Relaxed structures from a DFT study of a C dangling bond (backed by three Si) near the interface of SiO2 on the polar faces of 4H-SiC

They can include metastable forms and reference structures, such as a clean host or a free molecule. Learned potentials proposed many of the starting structures, and made any amorphous part.

A reaction's end (C91H9O63Si120, charge +1), relaxed in r2SCAN:
283
Lattice="11.0972 0 0 -0.4268 11.089 0 -0.8096 0.6209 25.9901" pbc="T T T"
C 4.054 4.616 0.494
C 4.917 1.624 0.64
C 3.157 7.627 0.616
C 10.843 0.103 0.75
C 7.953 1.036 0.727
C 0.995 5.265 0.695
C 8.984 6.008 0.724
C 6.087 6.858 0.686
C 8.266 9.017 0.687
C 2.316 10.569 0.746
C 1.877 2.373 0.75
C 10.009 3.039 0.78
C 6.992 3.857 0.76
C 0.2 8.313 0.783
C 5.296 9.814 0.773
Si 3.617 2.884 1.233
Si 2.796 5.844 1.174
Si 6.572 2.151 1.346
Si 5.718 5.114 1.29
Si 7.738 7.348 1.323
Si 4.85 8.093 1.332
Si 1.926 8.848 1.347
Si 7.025 10.32 1.264
Si 1.452 0.656 1.376
Si 0.601 3.555 1.386
Si 8.688 4.242 1.368
Si 9.968 9.5 1.373
Si 4.031 11.043 1.359
Si 9.627 1.349 1.491
Si 0.084 6.653 1.481
H 9.606 6.378 1.593
C 2.764 5.842 3.123
C 6.596 2.147 3.228
C 3.621 2.894 3.156
C 8.741 4.361 3.233
C 5.73 5.106 3.185
C 7.88 7.31 3.201
C 4.88 8.072 3.212
C 1.918 8.81 3.23
C 10.005 9.52 3.246
C 7.037 10.31 3.181
C 4.038 11.036 3.235
C 1.47 0.665 3.252
C 9.604 1.385 3.322
C 0.626 3.605 3.253
C -0.174 6.578 3.287
Si 5.311 3.381 3.843
Si 2.349 4.12 3.825
Si 7.438 5.59 3.846
Si 4.462 6.34 3.828
Si 6.595 8.572 3.834
Si 6.174 0.427 3.863
Si 3.187 1.176 3.858
Si 0.213 1.889 3.921
Si 8.301 2.628 3.886
Si 10.457 4.833 3.882
Si 1.542 7.083 3.884
Si 9.587 7.812 3.877
Si 3.619 9.313 3.874
Si 0.624 10.028 3.883
Si 8.727 10.75 3.897
C 6.175 0.416 5.75
C 5.316 3.379 5.738
C 2.348 4.126 5.73
C 7.447 5.594 5.732
C 4.461 6.342 5.725
C 6.597 8.563 5.727
C 3.188 1.172 5.756
C 0.205 1.897 5.789
C 8.302 2.633 5.761
C 10.447 4.851 5.754
C 1.506 7.075 5.758
C 9.591 7.803 5.753
C 3.614 9.305 5.76
C 0.626 10.028 5.77
C 8.729 10.753 5.772
Si 1.486 0.669 6.408
Si 9.583 1.395 6.388
Si 6.59 2.137 6.38
Si 3.618 2.891 6.391
Si 0.644 3.628 6.383
Si 8.732 4.362 6.372
Si 5.736 5.109 6.363
Si 2.773 5.841 6.393
Si -0.211 6.578 6.374
Si 7.869 7.324 6.362
Si 4.891 8.067 6.376
Si 1.916 8.804 6.401
Si 10.015 9.531 6.4
Si 7.02 10.277 6.398
Si 4.043 11.028 6.397
C 8.736 4.36 8.243
C 5.732 5.113 8.242
C -0.208 6.584 8.244
C 7.868 7.333 8.233
C 1.483 0.672 8.291
C 9.581 1.393 8.255
C 6.586 2.129 8.258
C 3.618 2.888 8.284
C 0.648 3.631 8.256
C 2.765 5.843 8.282
C 4.892 8.066 8.265
C 1.912 8.8 8.283
C 10.015 9.535 8.278
C 7.019 10.281 8.285
C 4.039 11.024 8.287
Si 6.997 3.86 8.843
Si 9.166 6.116 8.833
Si 7.878 0.92 8.921
Si 4.887 1.655 8.946
Si 1.913 2.404 8.93
Si 10.043 3.109 8.856
Si 4.039 4.61 8.926
Si 1.057 5.349 8.917
Si 6.169 6.833 8.895
Si 3.194 7.569 8.925
Si 0.202 8.303 8.908
Si 8.3 9.047 8.909
Si 5.313 9.786 8.928
Si 2.336 10.527 8.924
Si -0.661 11.268 8.913
C 10.053 3.099 10.714
C 6.988 3.852 10.691
C 9.165 6.122 10.679
C 7.88 0.925 10.828
C 1.91 2.413 10.832
C 4.042 4.612 10.828
C 1.054 5.347 10.823
C 6.17 6.833 10.789
C 3.196 7.571 10.826
C 0.196 8.298 10.795
C 8.298 9.048 10.8
C 5.312 9.787 10.829
C 2.33 10.528 10.808
C -0.666 11.277 10.801
C 4.883 1.654 10.871
Si 8.735 4.358 11.114
Si 1.474 0.679 11.419
Si 5.775 5.096 11.401
Si -0.256 6.565 11.409
Si 7.885 7.302 11.401
Si 1.899 8.803 11.429
Si 10.016 9.546 11.407
Si 9.589 1.429 11.462
Si 6.609 2.167 11.461
Si 3.603 2.904 11.509
Si 0.606 3.625 11.466
Si 2.767 5.847 11.465
Si 4.905 8.063 11.475
Si 7.023 10.282 11.451
Si 4.024 11.001 11.488
C 8.74 4.343 12.837
C 1.477 0.681 13.274
C 5.817 5.084 13.281
C -0.284 6.538 13.309
C 7.902 7.275 13.296
C 1.879 8.8 13.301
C 10.017 9.562 13.275
C 7.022 10.283 13.337
C 9.585 1.456 13.437
C 6.621 2.18 13.392
C 0.566 3.63 13.416
C 2.784 5.862 13.369
C 4.92 8.058 13.416
C 4.02 10.983 13.407
C 3.584 2.924 13.469
Si 7.638 5.442 13.814
Si 8.357 2.883 13.895
Si 10.197 4.797 13.866
Si 4.554 6.301 13.937
Si 1.422 7.077 13.909
Si 9.597 7.82 13.864
Si 0.619 10.049 13.897
Si 8.73 10.782 13.942
Si 6.169 0.431 13.975
Si 3.164 1.15 13.972
Si 0.226 1.878 14.003
Si 5.348 3.416 13.975
Si 6.663 8.531 13.978
Si 3.556 9.219 14.043
Si 2.247 4.198 14.053
C 8.721 4.41 15.163
H 1.26 7.152 15.356
O 9.538 7.956 15.495
O 0.671 10.218 15.544
O 6.05 0.438 15.59
O 2.958 1.033 15.604
O 5.509 3.626 15.607
O 4.787 6.164 15.567
O 6.988 8.573 15.611
O 8.735 10.53 15.575
O 0.428 1.667 15.664
O 1.989 4.482 15.669
O 3.323 8.944 15.659
Si 8.486 9.019 16.146
Si 1.53 0.553 16.23
H 8.701 4.451 16.248
Si 5.179 4.914 16.535
H 10.394 1.753 17.106
Si 2.392 5.133 17.108
O 2.435 6.749 17.108
Si 3.071 8.246 17.119
Si 6.211 0.756 17.151
O 7.437 1.794 17.315
O 3.872 4.566 17.422
O 6.268 5.283 17.666
O 8.752 8.975 17.715
O 1.645 0.426 17.832
O 4.875 1.466 17.752
O 4.534 8.18 17.792
O 6.068 10.415 17.875
O 10.004 1.534 17.965
O 2.08 9.109 18.069
O 1.488 4.579 18.334
Si 8.593 2.162 18.383
O 8.715 3.783 18.522
Si 5.569 9.071 18.639
O 8.943 6.493 18.703
Si 8.382 7.998 18.944
Si 1.467 10.33 18.937
O 6.771 8.073 19.052
Si 4.546 2.222 19.152
O 2.98 2.599 19.293
Si 5.871 5.047 19.262
O 5.474 3.492 19.432
Si 8.689 5.089 19.483
O 0.05 10.025 19.644
Si 1.868 3.7 19.655
H 4.822 5.945 19.733
O 8.138 1.463 19.776
O 4.841 9.554 19.986
O 7.218 5.241 20.143
O 0.511 2.999 20.207
O 2.488 10.672 20.172
O 4.96 1.165 20.297
O 9.034 8.598 20.286
O 9.788 4.884 20.647
Si 4.041 10.767 20.663
Si 10.077 9.71 20.808
O 2.414 4.652 20.884
Si 8.651 1.179 21.273
Si -0.538 3.612 21.29
O 9.243 11.004 21.315
O 9.494 2.493 21.737
O 1.042 6.712 21.757
O -0.241 9.05 22.076
O 7.338 0.933 22.218
Si 1.631 5.253 22.171
O 4.491 10.67 22.222
O 0.379 4.238 22.505
Si 0.192 7.664 22.745
Si 5.607 11.509 23.053
O 9.965 6.826 23.229
O 2.514 5.51 23.51
O 5.224 1.543 23.862
O 1.13 7.934 24.049
O 4.115 3.693 24.217
O 8.803 4.511 24.158
O 3.929 8.19 24.243
O 9.764 2.049 24.312
O 5.068 5.985 24.309
O 6.703 8.193 24.317
O 2.389 10.128 24.332
O 8.703 10.375 24.332
O 6.144 10.601 24.273
O -0.009 11.239 24.328
O 2.607 1.596 24.359
Si 9.638 5.886 24.482
Si 3.667 5.165 24.59
Si 4.068 2.198 24.744
Si 2.438 8.571 24.749
Si 5.298 7.509 24.806
Si 7.313 9.656 24.82
Si 1.493 11.329 24.889
Si 9.624 11.633 24.872
Si 8.789 3.123 25.044
O 7.444 2.136 25.321
O -0.031 5.641 25.27
O 8.734 6.864 25.456
H 0.989 3.006 25.645
H 6.213 4.46 25.656
H -0.593 8.868 25.681
H 4.455 10.447 25.67

A reaction's end (C91H9O63Si120, charge +1), relaxed in r2SCAN:
283
Lattice="11.0972 0 0 -0.4268 11.089 0 -0.8096 0.6209 25.9901" pbc="T T T"
C 4.064 4.627 0.499
C 4.934 1.63 0.644
C 3.177 7.616 0.62
C 7.967 1.036 0.726
C 0.975 5.295 0.718
C 6.166 6.856 0.684
C 8.302 9.029 0.657
C 2.325 10.55 0.749
C 10.854 0.109 0.765
C 1.891 2.377 0.752
C 10.018 3.05 0.781
C 7.039 3.884 0.764
C 9.191 6.066 0.803
C 0.195 8.282 0.789
C 5.315 9.809 0.764
Si 3.631 2.895 1.238
Si 2.758 5.844 1.169
Si 6.599 2.172 1.342
Si 5.742 5.12 1.29
Si 7.861 7.309 1.343
Si 4.883 8.078 1.326
Si 1.907 8.807 1.343
Si 7.039 10.324 1.262
Si 1.484 0.662 1.386
Si 0.613 3.576 1.383
Si 8.74 4.317 1.387
Si -0.217 6.577 1.432
Si 10.003 9.486 1.374
Si 4.044 11.037 1.36
Si 9.628 1.373 1.5
C 2.755 5.837 3.118
C 6.601 2.146 3.225
C 3.626 2.893 3.159
C 5.734 5.107 3.185
C 7.882 7.319 3.218
C 4.884 8.066 3.205
C 1.911 8.799 3.224
C 10.005 9.516 3.244
C 7.043 10.304 3.174
C 4.042 11.029 3.232
C 1.475 0.662 3.254
C 9.609 1.384 3.325
C 0.625 3.604 3.256
C 8.741 4.354 3.254
C -0.215 6.567 3.28
Si 5.316 3.382 3.841
Si 2.347 4.121 3.823
Si 4.454 6.335 3.821
Si 6.596 8.566 3.833
Si 6.178 0.424 3.856
Si 3.194 1.174 3.858
Si 0.217 1.893 3.921
Si 8.302 2.631 3.89
Si 10.451 4.84 3.891
Si 7.443 5.591 3.85
Si 1.503 7.065 3.851
Si 9.588 7.798 3.885
Si 3.613 9.3 3.864
Si 0.627 10.019 3.879
Si 8.732 10.746 3.895
C 6.177 0.412 5.745
C 5.319 3.376 5.738
C 2.348 4.12 5.73
C 7.447 5.593 5.738
C 4.459 6.338 5.722
C 1.498 7.068 5.742
C 6.595 8.561 5.728
C 3.19 1.167 5.755
C 0.206 1.892 5.79
C 8.302 2.628 5.765
C 10.448 4.845 5.765
C 9.589 7.804 5.763
C 3.613 9.299 5.754
C 0.626 10.024 5.768
C 8.729 10.75 5.771
Si 1.487 0.664 6.405
Si 9.584 1.391 6.388
Si 6.591 2.133 6.379
Si 3.619 2.889 6.388
Si 0.645 3.625 6.384
Si 8.733 4.358 6.374
Si 5.735 5.107 6.362
Si 2.768 5.84 6.384
Si -0.211 6.574 6.373
Si 7.869 7.324 6.364
Si 4.89 8.062 6.372
Si 1.913 8.793 6.391
Si 10.015 9.527 6.4
Si 7.021 10.273 6.396
Si 4.043 11.021 6.391
C 8.735 4.356 8.248
C 5.731 5.109 8.243
C -0.209 6.58 8.247
C 7.866 7.33 8.237
C 1.484 0.667 8.291
C 9.581 1.389 8.257
C 6.586 2.124 8.259
C 3.618 2.883 8.284
C 0.649 3.626 8.259
C 2.764 5.839 8.279
C 4.891 8.061 8.265
C 1.912 8.794 8.278
C 10.016 9.533 8.281
C 7.019 10.277 8.285
C 4.04 11.018 8.285
Si 6.997 3.856 8.843
Si 9.166 6.112 8.833
Si 7.878 0.915 8.92
Si 4.887 1.649 8.943
Si 1.914 2.399 8.928
Si 10.043 3.105 8.855
Si 4.038 4.606 8.922
Si 1.057 5.345 8.915
Si 6.168 6.829 8.894
Si 3.193 7.564 8.921
Si 0.202 8.299 8.907
Si 8.301 9.044 8.908
Si 5.313 9.781 8.926
Si 2.337 10.52 8.92
Si -0.66 11.264 8.913
C 10.053 3.094 10.716
C 6.987 3.847 10.694
C 9.164 6.118 10.681
C 7.881 0.92 10.83
C 1.911 2.407 10.833
C 4.041 4.608 10.829
C 1.055 5.342 10.823
C 6.168 6.828 10.792
C 3.196 7.566 10.827
C 0.197 8.294 10.796
C 8.299 9.043 10.802
C 5.313 9.781 10.831
C 2.331 10.522 10.807
C -0.665 11.272 10.803
C 4.883 1.648 10.872
Si 8.735 4.353 11.114
Si 1.476 0.673 11.417
Si 5.774 5.091 11.401
Si -0.255 6.56 11.407
Si 7.884 7.298 11.4
Si 1.9 8.798 11.429
Si 10.016 9.541 11.406
Si 7.023 10.277 11.45
Si 9.59 1.424 11.46
Si 6.609 2.162 11.46
Si 3.604 2.899 11.507
Si 0.607 3.621 11.463
Si 2.767 5.842 11.464
Si 4.903 8.059 11.475
Si 4.025 10.995 11.488
C 8.74 4.337 12.839
C 1.479 0.675 13.275
C 5.816 5.079 13.284
C -0.284 6.532 13.309
C 7.902 7.269 13.297
C 1.879 8.795 13.306
C 10.018 9.557 13.277
C 7.023 10.277 13.339
C 9.586 1.45 13.44
C 6.621 2.174 13.394
C 0.567 3.625 13.416
C 2.784 5.857 13.37
C 4.918 8.053 13.422
C 4.021 10.977 13.412
C 3.585 2.918 13.47
Si 7.638 5.436 13.814
Si 8.357 2.876 13.895
Si 10.198 4.791 13.865
Si 4.554 6.296 13.938
Si 1.421 7.07 13.908
Si 9.598 7.813 13.861
Si 0.618 10.044 13.898
Si 8.731 10.776 13.943
Si 6.171 0.425 13.974
Si 3.166 1.145 13.972
Si 0.228 1.874 13.996
Si 5.349 3.41 13.975
Si 6.662 8.524 13.978
Si 2.249 4.192 14.051
Si 3.554 9.214 14.051
C 8.722 4.403 15.164
H 1.259 7.143 15.355
O 9.54 7.945 15.494
O 0.669 10.215 15.547
O 6.063 0.428 15.593
O 2.962 1.026 15.606
O 5.508 3.619 15.611
O 4.786 6.161 15.572
O 6.987 8.563 15.614
O 8.735 10.52 15.579
O 0.435 1.667 15.66
O 1.996 4.474 15.671
O 3.313 8.945 15.674
Si 8.487 9.007 16.141
Si 1.533 0.55 16.227
H 8.703 4.445 16.251
Si 5.182 4.909 16.535
H 10.41 1.777 17.038
Si 2.394 5.128 17.107
O 2.423 6.744 17.115
Si 3.047 8.245 17.13
Si 6.211 0.735 17.154
O 7.437 1.768 17.348
O 3.876 4.568 17.43
O 6.273 5.274 17.671
O 8.753 8.95 17.713
O 4.872 1.444 17.75
O 4.503 8.18 17.82
O 1.219 11.513 17.833
O 10.036 1.548 17.904
O 6.063 10.395 17.881
O 2.039 9.094 18.088
O 1.494 4.57 18.334
Si 8.626 2.125 18.376
O 8.707 3.741 18.576
Si 5.562 9.056 18.649
O 8.945 6.47 18.731
Si 8.376 7.977 18.938
Si 1.459 10.341 18.946
Si 4.551 2.207 19.146
O 6.766 8.053 19.052
O 2.986 2.582 19.29
Si 5.868 5.032 19.262
O 5.486 3.471 19.426
Si 8.682 5.064 19.512
Si 1.879 3.69 19.65
H 4.813 5.922 19.735
O 0.03 10.105 19.692
O 8.256 1.335 19.757
O 4.859 9.543 20.011
O 0.518 2.989 20.196
O 7.207 5.229 20.157
O 2.495 10.661 20.175
O 4.97 1.153 20.295
O 9.031 8.606 20.274
O 9.779 4.859 20.679
Si 4.048 10.758 20.669
Si 10.083 9.68 20.835
O 2.433 4.631 20.883
Si 8.665 1.154 21.289
Si -0.517 3.595 21.295
O 9.19 10.9 21.529
O 9.538 2.442 21.73
O 1.05 6.683 21.745
O -0.241 9.011 22.092
O 7.333 0.958 22.205
Si 1.652 5.23 22.173
O 4.496 10.677 22.233
O 0.408 4.205 22.503
Si 0.201 7.612 22.755
Si 5.6 11.54 23.049
O 9.956 6.795 23.194
H 8.899 10.394 23.221
O 2.52 5.51 23.512
O 5.232 1.564 23.866
O 1.135 7.899 24.05
O 8.813 4.471 24.097
O 4.087 3.686 24.207
O 6.657 8.218 24.242
O 8.74 10.373 24.213
O 9.791 2.069 24.311
O 5.075 5.962 24.301
O 3.931 8.162 24.256
O 2.381 10.092 24.317
O 6.202 10.656 24.259
O 0.006 11.233 24.323
O 2.625 1.566 24.357
Si 9.586 5.881 24.467
Si 3.666 5.161 24.604
Si 4.069 2.202 24.759
Si 5.301 7.478 24.812
Si 2.438 8.539 24.763
Si 7.253 9.618 24.834
Si 10.138 0.634 24.939
Si 1.522 11.302 24.903
Si 8.792 3.145 25.052
O 7.476 2.116 25.314
O -0.1 5.658 25.278
O 8.551 6.784 25.343
H 1.008 3.016 25.646
H 6.259 4.496 25.659
H -0.623 8.844 25.684
H 4.459 10.443 25.662

A reaction's end (C91H9O63Si120, charge +1), relaxed in HSE06:
283
Lattice="11.0972 0 0 -0.4268 11.089 0 -0.8096 0.6209 25.9901" pbc="T T T"
C 4.053 4.617 0.506
C 3.154 7.629 0.631
C 7.957 1.046 0.741
C 4.921 1.626 0.657
C 0.996 5.265 0.705
C 6.085 6.861 0.704
C 8.263 9.025 0.704
C 10.843 0.11 0.773
C 1.879 2.375 0.77
C 10.01 3.044 0.807
C 6.993 3.862 0.778
C 8.998 6.017 0.754
C 0.199 8.318 0.801
C 5.298 9.818 0.788
C 2.317 10.572 0.766
Si 3.62 2.886 1.248
Si 2.795 5.846 1.19
Si 5.716 5.116 1.304
Si 7.737 7.352 1.336
Si 4.848 8.097 1.346
Si 7.026 10.33 1.282
Si 1.453 0.66 1.396
Si 6.574 2.156 1.367
Si 0.604 3.558 1.407
Si 8.688 4.248 1.389
Si 1.925 8.851 1.364
Si 9.967 9.505 1.39
Si 4.032 11.046 1.375
Si 9.627 1.353 1.515
Si 0.077 6.652 1.487
H 9.588 6.384 1.644
C 2.764 5.844 3.133
C 6.596 2.151 3.245
C 3.623 2.897 3.168
C 8.74 4.364 3.25
C 5.729 5.108 3.197
C 7.879 7.313 3.213
C 4.879 8.076 3.224
C 1.918 8.812 3.243
C 7.037 10.314 3.194
C 4.039 11.039 3.249
C 1.471 0.668 3.269
C 9.605 1.388 3.341
C 0.627 3.607 3.269
C -0.174 6.58 3.295
C 10.005 9.523 3.26
Si 2.351 4.123 3.836
Si 4.462 6.343 3.837
Si 6.595 8.576 3.843
Si 6.174 0.43 3.875
Si 3.188 1.179 3.869
Si 0.214 1.892 3.934
Si 8.3 2.632 3.9
Si 5.311 3.384 3.855
Si 10.458 4.837 3.893
Si 7.436 5.593 3.856
Si 1.541 7.085 3.892
Si 9.588 7.814 3.886
Si 3.618 9.316 3.884
Si 0.624 10.03 3.894
Si 8.726 10.752 3.91
C 5.317 3.381 5.746
C 2.349 4.128 5.736
C 7.447 5.597 5.739
C 4.46 6.345 5.731
C 6.597 8.566 5.733
C 6.175 0.417 5.758
C 3.188 1.174 5.763
C 0.206 1.899 5.798
C 8.302 2.635 5.77
C 10.448 4.853 5.762
C 1.507 7.077 5.763
C 9.591 7.804 5.759
C 3.614 9.307 5.767
C 0.627 10.03 5.778
C 8.729 10.754 5.781
Si 1.487 0.671 6.413
Si 9.583 1.396 6.393
Si 6.59 2.139 6.385
Si 3.618 2.893 6.396
Si 0.646 3.63 6.387
Si 8.732 4.364 6.376
Si 5.735 5.111 6.367
Si 2.774 5.843 6.397
Si -0.21 6.58 6.377
Si 7.869 7.327 6.364
Si 4.891 8.069 6.38
Si 1.916 8.805 6.405
Si 10.015 9.532 6.404
Si 7.02 10.278 6.404
Si 4.043 11.03 6.402
C 8.737 4.361 8.245
C 5.732 5.115 8.242
C -0.207 6.585 8.243
C 7.867 7.335 8.233
C 1.484 0.673 8.293
C 9.581 1.393 8.256
C 6.586 2.129 8.259
C 3.618 2.888 8.286
C 0.649 3.632 8.256
C 2.766 5.844 8.283
C 4.893 8.067 8.266
C 1.913 8.801 8.284
C 10.016 9.536 8.28
C 7.018 10.282 8.287
C 4.04 11.025 8.289
Si 6.997 3.861 8.838
Si 9.167 6.118 8.827
Si 7.878 0.921 8.921
Si 4.887 1.655 8.947
Si 1.914 2.405 8.93
Si 10.045 3.108 8.852
Si 4.04 4.61 8.925
Si 1.058 5.349 8.916
Si 6.17 6.834 8.893
Si 3.195 7.569 8.924
Si 0.203 8.304 8.906
Si 8.301 9.048 8.907
Si 5.313 9.787 8.928
Si 2.337 10.528 8.923
Si -0.66 11.269 8.912
C 10.056 3.096 10.706
C 6.987 3.851 10.683
C 9.166 6.124 10.669
C 7.881 0.926 10.824
C 1.911 2.414 10.828
C 4.042 4.612 10.823
C 1.055 5.346 10.818
C 6.17 6.833 10.783
C 3.197 7.571 10.821
C 0.197 8.298 10.789
C 8.298 9.048 10.795
C 5.312 9.787 10.825
C 2.331 10.528 10.804
C -0.666 11.277 10.797
C 4.883 1.654 10.868
Si 8.736 4.357 11.093
Si 1.474 0.679 11.41
Si 5.776 5.096 11.391
Si -0.255 6.564 11.399
Si 7.886 7.302 11.39
Si 1.9 8.802 11.421
Si 10.016 9.545 11.397
Si 7.023 10.283 11.443
Si 9.59 1.429 11.456
Si 6.609 2.168 11.454
Si 3.604 2.905 11.504
Si 0.606 3.625 11.459
Si 2.768 5.846 11.456
Si 4.905 8.063 11.468
Si 4.025 11.001 11.484
C 8.742 4.341 12.814
C 1.477 0.681 13.262
C 5.821 5.084 13.267
C -0.283 6.534 13.295
C 7.903 7.271 13.281
C 1.88 8.798 13.29
C 10.018 9.56 13.261
C 7.022 10.283 13.327
C 9.584 1.455 13.426
C 6.623 2.181 13.38
C 0.565 3.628 13.406
C 2.786 5.861 13.356
C 4.921 8.057 13.404
C 4.021 10.982 13.402
C 3.584 2.925 13.46
Si 10.196 4.794 13.844
Si 7.641 5.438 13.791
Si 9.598 7.816 13.845
Si 8.358 2.884 13.873
Si 4.557 6.3 13.921
Si 1.423 7.074 13.893
Si 0.619 10.048 13.882
Si 8.731 10.777 13.928
Si 6.17 0.433 13.966
Si 3.162 1.15 13.962
Si 0.225 1.876 13.991
Si 5.35 3.418 13.96
Si 2.247 4.199 14.041
Si 6.667 8.528 13.96
Si 3.556 9.217 14.034
C 8.722 4.409 15.13
H 1.262 7.145 15.34
O 4.79 6.162 15.548
O 9.541 7.947 15.474
O 0.669 10.217 15.524
O 6.059 0.45 15.581
O 2.95 1.031 15.589
O 0.423 1.66 15.649
O 5.511 3.632 15.589
O 6.995 8.564 15.588
O 3.322 8.939 15.648
O 8.738 10.515 15.556
O 1.986 4.488 15.654
Si 8.49 9.006 16.123
Si 1.525 0.547 16.213
H 8.705 4.449 16.215
Si 5.178 4.915 16.517
Si 6.208 0.757 17.144
H 10.389 1.768 17.091
Si 2.391 5.138 17.09
O 2.434 6.751 17.086
Si 3.065 8.248 17.108
O 7.439 1.782 17.325
O 3.869 4.571 17.4
O 4.876 1.472 17.743
O 6.258 5.279 17.655
O 8.748 8.951 17.691
O 4.519 8.194 17.797
O 1.213 11.498 17.814
O 6.052 10.415 17.863
O 10.007 1.556 17.952
O 2.064 9.098 18.055
O 1.496 4.593 18.323
Si 8.595 2.166 18.382
O 8.702 3.786 18.514
Si 5.564 9.077 18.636
O 8.934 6.488 18.713
Si 8.376 7.995 18.932
Si 1.464 10.322 18.925
O 6.768 8.082 19.041
Si 4.537 2.226 19.139
Si 5.858 5.045 19.247
O 2.974 2.608 19.278
O 5.461 3.494 19.422
Si 8.674 5.082 19.484
Si 1.869 3.713 19.643
H 4.81 5.946 19.717
O 0.057 10.026 19.652
O 8.162 1.469 19.78
O 4.854 9.563 19.99
O 7.201 5.237 20.133
O 0.512 3.016 20.19
O 2.495 10.661 20.15
O 4.944 1.171 20.284
O 9.034 8.601 20.265
O 9.762 4.862 20.654
Si 4.041 10.772 20.655
Si 10.077 9.7 20.805
O 2.416 4.657 20.875
Si 8.662 1.171 21.275
Si -0.534 3.605 21.285
O 9.238 10.986 21.316
O 9.524 2.469 21.744
O 1.046 6.702 21.772
O -0.251 9.026 22.07
O 7.342 0.937 22.212
Si 1.638 5.242 22.17
O 4.492 10.689 22.213
O 0.387 4.229 22.492
Si 0.196 7.655 22.756
Si 5.612 11.515 23.049
O 9.976 6.819 23.258
O 2.522 5.483 23.511
O 5.23 1.54 23.873
O 1.14 7.935 24.051
O 4.138 3.694 24.242
O 8.799 4.521 24.199
O 9.752 2.054 24.339
O 5.062 5.995 24.325
O 3.93 8.201 24.266
O 6.705 8.195 24.349
O 6.15 10.598 24.262
O 2.618 1.598 24.38
O 2.378 10.131 24.352
O 8.705 10.384 24.364
O -0.009 11.262 24.353
Si 9.646 5.888 24.514
Si 3.671 5.162 24.601
Si 4.08 2.197 24.76
Si 5.294 7.516 24.827
Si 2.437 8.577 24.765
Si 7.312 9.664 24.836
Si 1.493 11.338 24.911
Si 9.622 11.643 24.898
Si 8.786 3.128 25.076
O -0.026 5.639 25.299
O 7.443 2.145 25.359
O 8.767 6.872 25.502
H 0.989 3.005 25.666
H 6.213 4.463 25.675
H -0.596 8.879 25.699
H 4.46 10.452 25.685
